Relaxed structures from a DFT study of an As dangling bond (backed by two Ga and one As) near the interface of Al2O3 on As-terminated GaAs(001)

They can include metastable forms and reference structures, such as a clean host or a free molecule. Learned potentials proposed many of the starting structures, and made any amorphous part.

A reaction's end (Al56As56Ga48H5O78, net moment 1 μB), relaxed in r2SCAN:
243
Lattice="11.3358 0 0 0 11.3358 0 -0.0883 -0.3394 31.3893" pbc="T T T"
As 9.999 3.835 0.136
As 3.695 3.527 0.268
As 1.202 6.582 0.301
As 7.506 7.31 0.32
As 0.85 0.376 0.383
As 6.911 0.768 0.413
H 0.151 5.541 0.613
As 10.309 10.028 0.586
As 4.495 9.777 0.746
Ga 8.495 5.381 1.546
Ga 5.512 2.483 1.603
Ga 11.289 2.455 1.712
Ga 2.78 5.264 1.702
Ga 0.038 8.1 1.82
Ga 5.842 8.129 1.897
Ga 2.681 10.919 1.906
Ga 8.49 11.081 1.978
As 7.048 3.907 2.991
As 4.249 6.694 3.121
As 4.162 1.099 3.177
As 1.376 3.863 3.172
As 9.861 6.71 3.155
As 9.929 1.158 3.296
As 1.387 9.465 3.328
As 7.131 9.592 3.355
Ga 5.665 5.28 4.523
Ga 2.782 2.49 4.631
Ga 8.426 2.579 4.582
Ga 11.281 5.282 4.575
Ga 2.871 8.062 4.649
Ga 5.604 11.024 4.621
Ga 8.51 8.103 4.679
Ga 11.313 10.979 4.666
As 7.045 1.108 6.009
As 4.237 3.908 6.004
As 9.861 3.923 6.042
As 1.392 6.672 6.019
As 7.038 6.69 6.026
As 4.226 9.563 6.037
As 1.396 1.059 6.063
As 9.906 9.554 6.066
Ga 5.632 2.5 7.441
Ga 11.285 2.474 7.445
Ga 0 8.123 7.442
Ga 5.644 8.144 7.442
Ga 8.459 10.995 7.436
Ga 2.813 5.292 7.456
Ga 8.456 5.318 7.474
Ga 2.809 10.97 7.475
As 4.234 1.074 8.865
As 9.876 1.06 8.871
As 1.378 3.878 8.867
As 7.04 3.896 8.879
As 4.218 6.74 8.865
As 9.893 6.737 8.861
As 1.389 9.537 8.872
As 7.056 9.566 8.861
Ga 2.804 2.472 10.292
Ga 8.457 2.479 10.293
Ga 5.639 5.337 10.285
Ga 11.289 5.302 10.277
Ga 2.801 8.139 10.305
Ga 8.476 8.147 10.283
Ga 11.288 10.942 10.275
Ga 5.657 11.005 10.285
As 1.38 1.02 11.667
As 7.08 1.059 11.737
As 4.222 3.931 11.691
As 9.833 3.934 11.703
As 1.375 6.696 11.705
As 7.073 6.728 11.72
As 4.227 9.594 11.68
As 9.861 9.551 11.725
Ga 11.242 2.436 13.003
Ga 5.68 2.555 13.092
Ga 11.252 8.074 13.104
Ga 5.672 8.207 13.07
Ga 2.822 10.991 13.131
Ga 2.792 5.3 13.152
Ga 8.438 5.32 13.232
Ga 8.482 10.97 13.202
As 1.347 3.758 14.425
As 9.941 1.081 14.535
As 4.25 1.178 14.47
As 4.279 6.8 14.492
As 1.369 9.482 14.455
As 7.025 9.533 14.606
As 7.025 3.88 14.674
As 9.895 6.718 14.66
Ga 11.218 5.025 15.899
Ga 2.821 8.167 15.915
Ga 0.102 10.968 15.898
Ga 5.651 11.126 15.897
Ga 2.789 2.484 15.977
Ga 5.478 5.3 16.017
Ga 8.523 2.422 16.074
Ga 8.526 8.217 16.115
As 1.913 6.05 17.006
As 9.57 10.137 17.14
As 3.695 10.191 17.151
As 1.844 0.607 17.388
As 3.694 4.327 17.432
As 7.028 1.018 17.538
As 10.113 3.582 17.496
As 7.038 6.683 17.498
H 5.929 2.104 17.708
H 1.432 6.28 18.425
Al 8.692 5.209 18.582
Al 10.036 9.846 19.41
Al 4.24 10.262 19.499
O 9.734 6.115 19.679
Al 6.393 7.394 19.718
O 10.899 8.333 19.957
O 5.067 8.735 20.018
O 5.307 0.288 20.094
O 8.408 10.138 20.123
O 8.18 4.341 20.151
O 2.236 7.501 20.227
O 2.574 10.317 20.179
Al 7.265 0.13 20.285
O 2.726 1.988 20.272
Al 1.477 0.572 20.414
O 5.474 3.247 20.424
O 5.126 6.258 20.448
Al 1.19 9.079 20.392
O 0.06 10.658 20.409
O 8.252 1.605 20.562
Al 4.442 1.793 20.581
O 0.257 1.965 20.606
O 0.352 4.633 20.614
Al 3.942 7.555 20.705
Al 7.24 3.071 20.816
O 2.839 4.687 20.801
Al 1.544 5.917 20.767
O 7.744 7.749 20.787
Al 1.531 3.271 20.934
Al 9.884 4.76 20.913
Al 9.591 7.424 20.907
Al 4.589 4.699 21.131
Al 9.982 1.662 21.284
Al 7.87 9.24 21.86
O 9.693 3.273 22.064
O 9.603 8.905 22.149
O 7.201 10.925 22.121
O 9.734 6.061 22.16
O 1.063 9.06 22.168
O 1.768 0.621 22.288
O 4.407 1.69 22.353
O 3.764 7.718 22.441
Al 10.931 10.124 22.39
O 10.143 0.406 22.499
O 1.322 6.374 22.492
O 7.007 2.904 22.596
O 4.845 4.536 22.848
O 1.478 3.446 22.881
Al 3.399 0.39 23.026
Al 2.069 7.915 23.016
O 4.138 10.242 22.961
O 6.681 8.525 23.166
Al 4.938 8.809 23.268
Al 8.57 3.066 23.416
Al 5.454 2.591 23.459
Al 1.345 1.804 23.573
Al 1.309 5.065 23.684
Al 7.511 0.227 23.754
Al 9.529 5.948 23.881
O 8.638 1.554 24.233
O 11.199 10.33 24.196
O 6.024 0.936 24.403
O 8.492 4.52 24.359
Al 10.045 0.413 24.54
O 2.746 1.143 24.499
O 8.752 7.398 24.462
O -0.035 1.808 24.614
Al 4.6 5.061 24.578
O 11.095 5.382 24.628
O 2.757 5.61 24.573
O 8.649 10.42 24.572
O 2.053 8.481 24.673
Al 6.733 7.675 24.825
O 4.955 3.326 24.949
O 4.923 8.245 24.941
O 6.281 5.941 25.015
Al 9.113 8.894 25.351
Al 0.775 9.517 25.407
Al 7.496 4.902 25.825
Al 3.484 9.018 25.81
O 4.265 10.603 25.968
Al 5.635 0.367 26.053
Al 2.869 0.554 26.187
O 7.566 8.524 26.27
O 10.72 8.754 26.304
Al -0.018 1.986 26.396
Al 2.73 6.044 26.361
O 1.919 10.356 26.382
O 10.295 0.523 26.502
O 4.144 5.045 26.477
Al 10.819 5.15 26.451
O 8.984 5.618 26.611
Al 4.726 3.392 26.725
O 1.707 1.88 26.816
O 4.459 1.528 26.854
O 10.621 3.491 26.945
O 1.129 5.635 26.944
O 6.976 0.075 27.04
O 6.564 3.844 26.956
O 3.158 7.687 26.956
Al 7.701 8.422 28.003
Al 11.094 8.701 28.131
Al 10.31 0.321 28.277
O 3.714 3.169 28.417
Al 8.826 5.658 28.392
O 7.425 6.742 28.496
Al 1.767 2.4 28.55
O 9.386 8.632 28.645
O 11.17 1.801 28.708
Al 6.813 3.586 28.726
O 10.547 5.527 28.654
O 1.028 7.631 28.685
Al 2.963 7.724 28.748
O 0.193 10.362 28.654
Al 6.911 0.153 28.778
Al 4.43 1.413 28.776
Al 10.566 3.566 28.945
O 8.504 4.005 28.91
Al 1.049 5.763 28.884
O 5.1 -0.22 29.047
O 6.2 1.973 29.014
O 8.806 0.022 29.144
O 2.643 0.912 29.075
O 1.062 3.92 29.109
O 2.906 5.911 29.067
O 7.069 9.519 29.248
O 4.84 7.797 29.259
O 2.934 9.45 29.319
O 5.657 4.872 29.369
Al 1.747 10.757 29.539
Al 3.9 4.502 29.634
Al 6.093 6.579 29.729
Al 4.75 9.549 29.759
Al 8.746 9.754 30.012
H 7.83 1.488 31.348
H 8.831 2.428 31.343

A reaction's end (Al56As56Ga48H5O78, net moment 1 μB), relaxed in r2SCAN:
243
Lattice="11.3358 0 0 0 11.3358 0 -0.0883 -0.3394 31.3893" pbc="T T T"
As 10.165 4.01 0.199
As 3.697 3.526 0.283
As 1.246 6.62 0.276
As 7.516 7.318 0.315
As 0.868 0.382 0.397
H 11.285 5.142 0.362
As 6.67 0.557 0.476
As 10.301 10.035 0.595
As 4.891 10.182 0.721
Ga 8.517 5.416 1.586
Ga 5.497 2.474 1.664
Ga 11.3 2.458 1.721
Ga 2.765 5.278 1.688
Ga 0.061 8.095 1.799
Ga 5.884 8.226 1.88
Ga 2.803 11.004 1.883
Ga 8.442 11.048 1.994
As 7.062 3.924 2.996
As 4.258 6.759 3.063
As 1.382 3.877 3.19
As 9.891 6.737 3.183
As 4.163 1.157 3.275
As 9.902 1.166 3.267
As 1.464 9.495 3.255
As 7.161 9.572 3.435
Ga 5.671 5.334 4.489
Ga 8.44 2.6 4.59
Ga 11.301 5.3 4.593
Ga 2.888 8.088 4.632
Ga 0.014 10.995 4.608
Ga 2.781 2.55 4.689
Ga 8.558 8.108 4.734
Ga 5.627 11.041 4.658
As 7.071 1.133 6.026
As 4.264 3.967 6.013
As 1.419 6.701 6.017
As 7.052 6.698 6.035
As 4.235 9.576 6.047
As 1.394 1.074 6.061
As 9.876 3.939 6.05
As 9.961 9.589 6.066
Ga 5.651 2.534 7.443
Ga 0.032 8.147 7.448
Ga 5.661 8.162 7.448
Ga 8.494 11.018 7.438
Ga 11.294 2.488 7.454
Ga 2.834 5.33 7.468
Ga 8.468 5.327 7.485
Ga 2.816 10.99 7.475
As 4.247 1.099 8.857
As 9.893 1.08 8.888
As 1.396 3.9 8.863
As 7.056 3.913 8.895
As 4.238 6.766 8.88
As 9.911 6.759 8.855
As 1.411 9.557 8.885
As 7.081 9.587 8.855
Ga 2.819 2.493 10.291
Ga 8.471 2.495 10.307
Ga 11.304 5.321 10.275
Ga 5.655 5.356 10.296
Ga 2.821 8.163 10.319
Ga 8.494 8.164 10.282
Ga 5.675 11.027 10.276
Ga 11.306 10.959 10.285
As 1.398 1.04 11.669
As 7.091 1.073 11.742
As 4.236 3.947 11.694
As 9.85 3.954 11.707
As 1.389 6.713 11.706
As 7.092 6.748 11.722
As 4.249 9.618 11.683
As 9.875 9.566 11.728
Ga 11.257 2.452 13.005
Ga 5.691 2.57 13.096
Ga 11.264 8.088 13.107
Ga 5.688 8.224 13.072
Ga 2.838 11.01 13.133
Ga 2.804 5.315 13.154
Ga 8.453 5.337 13.235
Ga 8.493 10.982 13.206
As 1.359 3.773 14.428
As 9.953 1.095 14.534
As 4.262 1.194 14.476
As 4.291 6.818 14.49
As 1.383 9.498 14.452
As 7.037 9.547 14.612
As 7.037 3.895 14.674
As 9.907 6.734 14.664
Ga 11.226 5.038 15.901
Ga 2.831 8.182 15.912
Ga 0.112 10.979 15.898
Ga 5.66 11.139 15.901
Ga 2.798 2.498 15.982
Ga 5.486 5.315 16.015
Ga 8.532 2.433 16.074
Ga 8.535 8.229 16.121
As 1.918 6.068 17.003
As 9.579 10.149 17.143
As 3.702 10.202 17.151
As 1.851 0.617 17.39
As 3.7 4.346 17.431
As 7.035 1.03 17.541
As 10.123 3.59 17.496
As 7.044 6.691 17.5
H 5.937 2.116 17.709
H 1.435 6.3 18.421
Al 8.689 5.205 18.582
Al 10.03 9.839 19.413
Al 4.234 10.254 19.501
O 9.727 6.108 19.683
Al 6.385 7.387 19.722
O 10.891 8.325 19.959
O 5.058 8.725 20.02
O 5.303 0.28 20.095
O 8.175 4.33 20.147
O 8.4 10.127 20.121
O 2.228 7.49 20.233
O 2.566 10.306 20.177
Al 7.259 0.119 20.29
O 2.719 1.98 20.273
Al 1.47 0.563 20.415
O 5.467 3.239 20.423
Al 1.183 9.069 20.394
O 0.054 10.649 20.412
O 5.12 6.249 20.452
O 8.247 1.594 20.564
Al 4.435 1.784 20.582
O 0.25 1.955 20.607
O 0.345 4.624 20.618
Al 3.934 7.545 20.71
Al 7.234 3.061 20.813
O 2.831 4.677 20.805
Al 1.537 5.907 20.776
O 7.734 7.739 20.793
Al 1.523 3.261 20.938
Al 9.877 4.751 20.915
Al 9.583 7.416 20.911
Al 4.582 4.689 21.134
Al 9.976 1.651 21.286
Al 7.861 9.229 21.866
O 9.685 3.263 22.065
O 7.194 10.914 22.122
O 9.724 6.05 22.162
O 9.596 8.895 22.151
O 1.057 9.05 22.171
O 1.76 0.609 22.288
O 4.398 1.681 22.354
O 3.756 7.706 22.446
Al 10.925 10.114 22.392
O 10.137 0.395 22.501
O 1.314 6.363 22.499
O 6.998 2.893 22.593
O 1.468 3.435 22.886
O 4.834 4.523 22.851
Al 3.392 0.379 23.027
Al 2.061 7.904 23.022
O 4.13 10.231 22.955
O 6.67 8.516 23.172
Al 4.927 8.798 23.275
Al 8.56 3.052 23.415
Al 5.446 2.582 23.459
Al 1.332 1.791 23.574
Al 1.3 5.053 23.69
Al 7.499 0.215 23.757
Al 9.515 5.934 23.882
O 8.627 1.54 24.233
O 11.19 10.316 24.199
O 6.011 0.924 24.399
O 8.477 4.506 24.358
Al 10.034 0.398 24.539
O 2.733 1.13 24.499
O 8.741 7.386 24.46
O -0.046 1.79 24.616
Al 4.591 5.05 24.581
O 11.082 5.369 24.628
O 2.748 5.599 24.58
O 8.639 10.406 24.569
O 2.044 8.467 24.68
Al 6.724 7.662 24.828
O 4.912 8.231 24.946
O 4.963 3.319 24.954
O 6.27 5.928 25.017
Al 9.103 8.881 25.35
Al 0.765 9.504 25.412
Al 7.481 4.882 25.826
Al 3.473 9.002 25.819
Al 5.623 0.353 26.049
O 4.251 10.59 25.96
Al 2.855 0.54 26.184
O 7.558 8.509 26.272
O 10.709 8.741 26.308
Al -0.035 1.967 26.398
Al 10.805 5.136 26.448
Al 2.723 6.032 26.37
O 1.909 10.34 26.392
O 10.28 0.502 26.503
O 4.135 5.03 26.481
O 8.968 5.607 26.603
Al 4.725 3.38 26.729
O 4.441 1.517 26.841
O 1.69 1.861 26.819
O 10.604 3.475 26.935
O 1.118 5.617 26.939
O 6.975 0.062 27.023
O 6.558 3.832 26.973
O 3.148 7.677 26.974
Al 7.697 8.408 28.003
Al 11.082 8.688 28.134
Al 10.288 0.302 28.28
O 3.697 3.148 28.42
Al 8.81 5.641 28.38
O 7.412 6.728 28.499
Al 1.748 2.382 28.551
O 10.53 5.516 28.639
O 9.377 8.625 28.649
O 11.142 1.785 28.705
O 1.009 7.61 28.686
O 0.178 10.348 28.664
Al 6.892 0.134 28.762
Al 4.412 1.388 28.754
Al 6.807 3.561 28.751
Al 2.936 7.701 28.771
Al 10.526 3.542 28.927
O 8.514 3.974 28.882
Al 1.027 5.737 28.871
O 5.075 -0.254 28.98
O 6.177 1.942 28.986
O 2.627 0.893 29.076
O 1.031 3.898 29.104
O 2.882 5.883 29.061
O 8.785 0.019 29.158
O 7.061 9.509 29.237
O 4.811 7.774 29.291
O 5.638 4.867 29.355
O 2.908 9.42 29.374
Al 3.888 4.484 29.631
Al 1.73 10.744 29.555
Al 6.08 6.568 29.735
Al 4.728 9.534 29.744
Al 8.73 9.745 30.018
H 7.432 3.353 31.034
H 6.684 3.369 31.109

A reaction's end (Al56As56Ga48H5O78, net moment 1 μB), relaxed in r2SCAN:
243
Lattice="11.3358 0 0 0 11.3358 0 -0.0883 -0.3394 31.3893" pbc="T T T"
As 9.899 3.702 0.139
As 3.636 3.551 0.275
As 1.104 6.546 0.279
As 7.492 7.255 0.326
As 1.085 0.496 0.421
As 10.246 10.054 0.507
H 0.06 5.522 0.652
As 4.882 10.139 0.727
As 6.561 0.581 0.925
Ga 8.483 5.348 1.547
Ga 0.001 2.418 1.68
Ga 2.728 5.304 1.7
Ga 5.371 2.666 1.754
Ga 11.31 8.158 1.753
Ga 5.892 8.18 1.892
Ga 2.845 11.065 1.9
Ga 8.565 10.894 2.052
As 7.06 3.933 3.047
As 9.87 6.712 3.143
As 4.236 6.755 3.076
As 1.357 3.874 3.179
As 1.458 9.507 3.211
As 9.928 1.145 3.27
As 4.182 1.174 3.336
As 7.139 9.534 3.47
Ga 5.646 5.339 4.522
Ga 8.445 2.554 4.603
Ga 11.28 5.301 4.58
Ga 2.847 8.096 4.62
Ga 0.022 10.973 4.611
Ga 2.738 2.547 4.71
Ga 8.554 8.056 4.738
Ga 5.634 11.035 4.706
As 9.866 3.93 6.048
As 4.239 3.957 6.027
As 1.401 6.692 6.016
As 1.375 1.058 6.082
As 7.079 1.117 6.061
As 7.036 6.687 6.061
As 4.211 9.564 6.053
As 9.956 9.562 6.06
Ga 5.637 2.526 7.454
Ga 11.278 2.481 7.464
Ga 2.815 5.328 7.477
Ga 8.458 5.308 7.495
Ga 0.021 8.133 7.454
Ga 5.643 8.159 7.46
Ga 2.806 10.981 7.49
Ga 8.502 10.991 7.453
As 4.238 1.089 8.869
As 9.888 1.067 8.901
As 1.383 3.892 8.872
As 7.044 3.901 8.907
As 9.9 6.745 8.864
As 4.224 6.759 8.891
As 1.398 9.546 8.894
As 7.072 9.575 8.868
Ga 2.809 2.486 10.299
Ga 8.461 2.482 10.316
Ga 5.644 5.349 10.304
Ga 11.293 5.312 10.284
Ga 8.484 8.15 10.292
Ga 2.809 8.155 10.329
Ga 11.3 10.949 10.298
Ga 5.668 11.018 10.286
As 1.392 1.032 11.681
As 4.226 3.94 11.703
As 9.84 3.944 11.714
As 1.379 6.704 11.715
As 7.082 6.737 11.734
As 4.24 9.61 11.692
As 9.865 9.556 11.737
As 7.082 1.064 11.753
Ga 11.249 2.445 13.012
Ga 5.683 2.563 13.104
Ga 11.256 8.08 13.114
Ga 5.679 8.216 13.08
Ga 2.833 11.003 13.143
Ga 2.795 5.308 13.162
Ga 8.445 5.327 13.243
Ga 8.485 10.974 13.213
As 1.352 3.766 14.436
As 9.945 1.088 14.54
As 4.256 1.187 14.486
As 4.282 6.81 14.499
As 1.375 9.49 14.459
As 7.029 9.539 14.619
As 7.029 3.887 14.684
As 9.9 6.725 14.671
Ga 11.221 5.031 15.908
Ga 2.821 8.174 15.92
Ga 0.105 10.973 15.901
Ga 5.652 11.13 15.909
Ga 2.791 2.491 15.989
Ga 5.478 5.308 16.021
Ga 8.527 2.427 16.081
Ga 8.529 8.222 16.124
As 1.912 6.059 17.014
As 9.571 10.145 17.143
As 3.693 10.195 17.156
As 1.843 0.61 17.395
As 3.694 4.338 17.439
As 7.032 1.02 17.547
As 10.117 3.586 17.503
As 7.037 6.687 17.502
H 5.934 2.105 17.722
H 1.426 6.285 18.432
Al 8.687 5.208 18.583
Al 10.029 9.84 19.411
Al 4.23 10.259 19.503
O 9.728 6.111 19.683
Al 6.385 7.392 19.72
O 10.892 8.328 19.958
O 5.059 8.732 20.022
O 5.296 0.287 20.093
O 8.173 4.338 20.149
O 8.399 10.131 20.118
O 2.227 7.494 20.234
O 2.564 10.31 20.18
Al 7.257 0.125 20.276
O 2.711 1.985 20.265
Al 1.465 0.568 20.412
O 5.464 3.245 20.418
O 5.117 6.255 20.449
Al 1.181 9.072 20.395
O 0.05 10.652 20.414
O 8.243 1.6 20.562
Al 4.427 1.792 20.572
O 0.245 1.959 20.607
O 0.343 4.628 20.619
Al 3.933 7.551 20.708
Al 7.231 3.067 20.809
O 2.829 4.68 20.806
Al 1.535 5.91 20.776
O 7.736 7.742 20.789
Al 1.52 3.264 20.938
Al 9.876 4.754 20.915
Al 9.584 7.42 20.91
Al 4.58 4.696 21.126
Al 9.971 1.657 21.285
Al 7.862 9.237 21.855
O 9.684 3.268 22.066
O 9.596 8.9 22.147
O 7.192 10.919 22.112
O 9.731 6.055 22.163
O 1.054 9.054 22.172
O 1.756 0.617 22.287
O 4.381 1.702 22.344
O 3.754 7.715 22.444
Al 10.923 10.12 22.389
O 10.132 0.401 22.501
O 1.316 6.366 22.501
O 6.997 2.912 22.589
O 4.835 4.534 22.845
O 1.466 3.438 22.889
Al 3.39 0.392 23.023
Al 2.06 7.91 23.021
O 4.133 10.246 22.953
O 6.67 8.522 23.163
Al 4.928 8.81 23.266
Al 5.433 2.612 23.438
Al 8.557 3.061 23.414
Al 1.327 1.794 23.577
Al 7.496 0.223 23.745
Al 1.303 5.056 23.692
Al 9.529 5.939 23.884
O 8.621 1.547 24.232
O 11.187 10.322 24.197
O 5.996 0.942 24.354
O 8.488 4.514 24.361
Al 10.028 0.403 24.537
O 2.728 1.13 24.502
O 8.75 7.39 24.458
O -0.054 1.793 24.62
Al 4.59 5.065 24.578
O 11.091 5.371 24.639
O 2.748 5.607 24.584
O 8.638 10.411 24.56
O 2.046 8.478 24.678
Al 6.726 7.669 24.813
O 4.94 3.329 24.942
O 4.913 8.242 24.938
O 6.275 5.936 25.011
Al 9.108 8.888 25.345
Al 0.764 9.514 25.41
Al 7.493 4.899 25.823
Al 3.473 9.006 25.811
Al 5.599 0.372 25.988
O 4.238 10.6 25.958
Al 2.841 0.549 26.195
O 7.554 8.51 26.257
O 10.716 8.749 26.308
Al -0.039 1.97 26.402
Al 2.72 6.038 26.376
O 1.897 10.351 26.398
O 10.282 0.501 26.517
O 4.141 5.048 26.483
Al 10.815 5.133 26.463
O 8.981 5.613 26.617
Al 4.721 3.394 26.716
O 4.458 1.53 26.828
O 1.689 1.886 26.809
O 6.982 0.066 26.912
O 6.561 3.832 26.944
O 10.605 3.475 26.956
O 1.122 5.623 26.962
O 3.154 7.685 26.971
Al 7.689 8.375 27.981
Al 11.096 8.693 28.139
Al 10.304 0.293 28.296
O 3.736 3.156 28.419
Al 8.822 5.641 28.398
O 7.407 6.711 28.5
Al 6.931 0.127 28.627
Al 1.748 2.371 28.552
O 9.373 8.602 28.614
Al 4.445 1.398 28.733
O 11.164 1.774 28.717
Al 6.815 3.563 28.709
O 10.538 5.503 28.673
O 1.027 7.623 28.699
O 0.195 10.347 28.697
Al 2.956 7.713 28.767
O 8.499 3.984 28.898
Al 1.036 5.745 28.916
O 5.138 -0.232 28.989
O 2.671 0.883 29.002
O 6.238 1.931 28.983
Al 10.548 3.539 28.961
O 8.762 -0.011 29.123
O 1.052 3.892 29.122
O 2.898 5.898 29.081
O 7.038 9.503 29.193
O 4.833 7.768 29.289
O 5.66 4.836 29.363
O 2.958 9.431 29.38
Al 3.902 4.491 29.632
Al 1.774 10.762 29.574
Al 6.083 6.54 29.749
Al 4.796 9.534 29.719
Al 8.715 9.684 29.993
H 6.857 0.407 30.856
H 8.739 2.29 31.382

A reaction's end (Al56As56Ga48H5O78, net moment 1 μB), relaxed in HSE06:
243
Lattice="11.3358 0 0 0 11.3358 0 -0.0883 -0.3394 31.3893" pbc="T T T"
As 10.171 4.02 0.179
As 3.691 3.521 0.268
As 1.272 6.64 0.254
As 7.528 7.343 0.302
As 0.862 0.374 0.391
H 11.281 5.126 0.36
As 6.669 0.548 0.46
As 10.309 10.044 0.59
As 4.898 10.187 0.718
Ga 5.501 2.477 1.643
Ga 8.514 5.424 1.565
Ga 11.301 2.458 1.702
Ga 2.772 5.281 1.676
Ga 0.064 8.096 1.782
Ga 5.885 8.224 1.87
Ga 2.804 11.005 1.874
Ga 8.44 11.045 1.983
As 7.064 3.927 2.977
As 4.261 6.759 3.054
As 1.384 3.878 3.171
As 9.892 6.738 3.166
As 1.464 9.496 3.244
As 4.168 1.161 3.258
As 9.903 1.167 3.251
As 7.16 9.573 3.426
Ga 5.675 5.334 4.479
Ga 8.441 2.604 4.576
Ga 11.303 5.301 4.579
Ga 2.891 8.09 4.623
Ga 0.015 10.998 4.596
Ga 5.628 11.045 4.647
Ga 2.783 2.554 4.676
Ga 8.563 8.11 4.724
As 7.073 1.136 6.016
As 9.878 3.941 6.04
As 4.267 3.97 6.003
As 1.42 6.701 6.007
As 7.056 6.699 6.026
As 4.237 9.579 6.039
As 1.397 1.076 6.051
As 9.964 9.592 6.058
Ga 5.653 2.536 7.437
Ga 11.297 2.49 7.447
Ga 0.036 8.149 7.441
Ga 5.665 8.164 7.441
Ga 8.496 11.022 7.432
Ga 2.836 5.332 7.463
Ga 8.472 5.329 7.479
Ga 2.818 10.992 7.469
As 4.25 1.101 8.853
As 9.897 1.083 8.885
As 1.399 3.902 8.86
As 7.06 3.915 8.892
As 4.241 6.769 8.877
As 9.916 6.761 8.852
As 1.414 9.56 8.882
As 7.084 9.589 8.852
Ga 2.823 2.495 10.29
Ga 8.475 2.498 10.308
Ga -0.027 5.323 10.275
Ga 5.659 5.359 10.295
Ga 2.824 8.165 10.319
Ga 8.499 8.167 10.28
Ga -0.027 10.962 10.285
Ga 5.678 11.03 10.275
As 1.402 1.043 11.672
As 7.095 1.074 11.745
As 4.239 3.949 11.696
As 9.853 3.959 11.71
As 1.394 6.715 11.709
As 7.099 6.749 11.722
As 4.25 9.622 11.685
As 9.878 9.57 11.73
Ga 11.26 2.455 13.01
Ga 5.696 2.572 13.1
Ga 11.267 8.091 13.109
Ga 5.696 8.229 13.07
Ga 2.841 11.015 13.141
Ga 2.81 5.318 13.16
Ga 8.456 5.339 13.242
Ga 8.498 10.985 13.214
As 1.363 3.777 14.436
As 9.959 1.097 14.546
As 4.266 1.196 14.486
As 4.303 6.821 14.489
As 1.385 9.501 14.459
As 7.041 9.548 14.62
As 7.044 3.893 14.683
As 9.909 6.74 14.673
Ga 11.227 5.043 15.907
Ga 2.838 8.18 15.906
Ga 0.113 10.976 15.912
Ga 5.665 11.14 15.911
Ga 2.8 2.501 15.989
Ga 5.495 5.318 16.016
Ga 8.538 2.433 16.091
Ga 8.54 8.235 16.134
As 1.935 6.068 16.99
As 3.692 10.211 17.149
As 9.553 10.182 17.151
As 1.863 0.611 17.398
As 3.7 4.359 17.426
As 10.135 3.593 17.509
As 7.05 6.685 17.508
As 7.035 1.03 17.558
H 5.939 2.117 17.726
H 1.48 6.339 18.406
Al 8.695 5.202 18.59
Al 10.022 9.841 19.419
Al 4.223 10.25 19.5
O 9.726 6.107 19.696
Al 6.376 7.382 19.728
O 10.88 8.329 19.956
O 5.041 8.714 20.01
O 5.295 0.274 20.098
O 8.391 10.125 20.125
O 8.179 4.325 20.151
O 2.215 7.476 20.247
O 2.556 10.295 20.178
Al 7.259 0.121 20.288
O 2.718 1.975 20.285
Al 1.469 0.558 20.426
O 5.468 3.233 20.432
Al 1.17 9.064 20.402
O 0.049 10.645 20.423
O 5.11 6.245 20.462
O 8.249 1.591 20.57
Al 4.434 1.778 20.59
O 0.25 1.95 20.617
O 0.346 4.621 20.632
Al 3.924 7.54 20.713
Al 7.239 3.058 20.817
O 2.83 4.667 20.82
Al 1.539 5.895 20.804
O 7.725 7.741 20.796
Al 9.875 4.752 20.923
Al 9.573 7.417 20.916
Al 1.521 3.254 20.954
Al 4.581 4.682 21.143
Al 9.976 1.65 21.295
Al 7.856 9.232 21.863
O 9.682 3.261 22.067
O 9.588 8.894 22.147
O 7.194 10.914 22.122
O 9.72 6.051 22.169
O 1.045 9.041 22.175
O 1.765 0.609 22.295
O 4.402 1.678 22.36
O 3.754 7.712 22.446
Al 10.917 10.11 22.39
O 10.138 0.394 22.506
O 1.318 6.359 22.517
O 7 2.891 22.593
O 1.462 3.432 22.898
O 4.834 4.509 22.858
Al 3.394 0.381 23.033
Al 2.062 7.906 23.022
O 4.119 10.23 22.965
O 6.666 8.521 23.174
Al 4.925 8.803 23.28
Al 8.558 3.052 23.415
Al 5.448 2.588 23.457
Al 1.332 1.786 23.578
Al 1.299 5.05 23.704
Al 7.503 0.218 23.753
Al 9.513 5.931 23.889
O 8.631 1.54 24.229
O 11.181 10.307 24.197
O 6.017 0.921 24.4
O 8.471 4.505 24.355
Al 10.034 0.396 24.537
O 2.734 1.134 24.5
O 8.742 7.388 24.462
O -0.042 1.779 24.622
Al 4.593 5.042 24.587
O 11.078 5.364 24.634
O 2.752 5.588 24.585
O 8.639 10.41 24.569
O 2.043 8.467 24.678
Al 6.725 7.667 24.827
O 4.915 8.24 24.949
O 4.982 3.318 24.958
O 6.268 5.934 25.015
Al 9.106 8.884 25.344
Al 0.764 9.503 25.407
Al 7.474 4.885 25.821
Al 3.468 9.01 25.814
Al 5.623 0.356 26.049
O 4.249 10.596 25.96
Al 2.858 0.538 26.181
O 7.566 8.511 26.269
O 10.711 8.744 26.304
Al -0.032 1.957 26.403
Al 2.729 6.03 26.372
O 1.915 10.335 26.378
O 10.28 0.5 26.506
O 4.138 5.025 26.475
Al 10.805 5.13 26.455
O 8.966 5.596 26.593
Al 4.734 3.38 26.73
O 4.441 1.519 26.838
O 1.691 1.85 26.82
O 10.61 3.469 26.934
O 1.122 5.614 26.93
O 6.966 0.065 27.029
O 6.559 3.84 26.975
O 3.15 7.678 26.966
Al 7.708 8.41 27.999
Al 11.085 8.692 28.128
Al 10.289 0.301 28.279
O 3.705 3.15 28.411
Al 8.809 5.633 28.367
Al 1.751 2.38 28.546
O 7.422 6.732 28.493
O 10.533 5.511 28.611
O 9.384 8.63 28.646
Al 4.415 1.391 28.748
O 11.146 1.784 28.699
O 1.01 7.609 28.673
O 0.183 10.349 28.659
Al 6.889 0.132 28.765
Al 6.805 3.566 28.751
Al 2.936 7.703 28.761
Al 10.535 3.542 28.911
O 8.511 3.977 28.882
Al 1.032 5.735 28.851
O 5.074 -0.251 28.985
O 6.175 1.947 28.984
O 2.885 5.884 29.041
O 2.631 0.897 29.076
O 1.035 3.897 29.092
O 8.787 0.02 29.154
O 7.069 9.509 29.227
O 4.807 7.779 29.288
O 5.641 4.877 29.356
O 2.905 9.42 29.371
Al 1.732 10.748 29.549
Al 3.89 4.487 29.619
Al 6.085 6.579 29.728
Al 4.72 9.537 29.743
Al 8.731 9.749 30.012
H 7.435 3.361 31.026
H 6.685 3.371 31.101
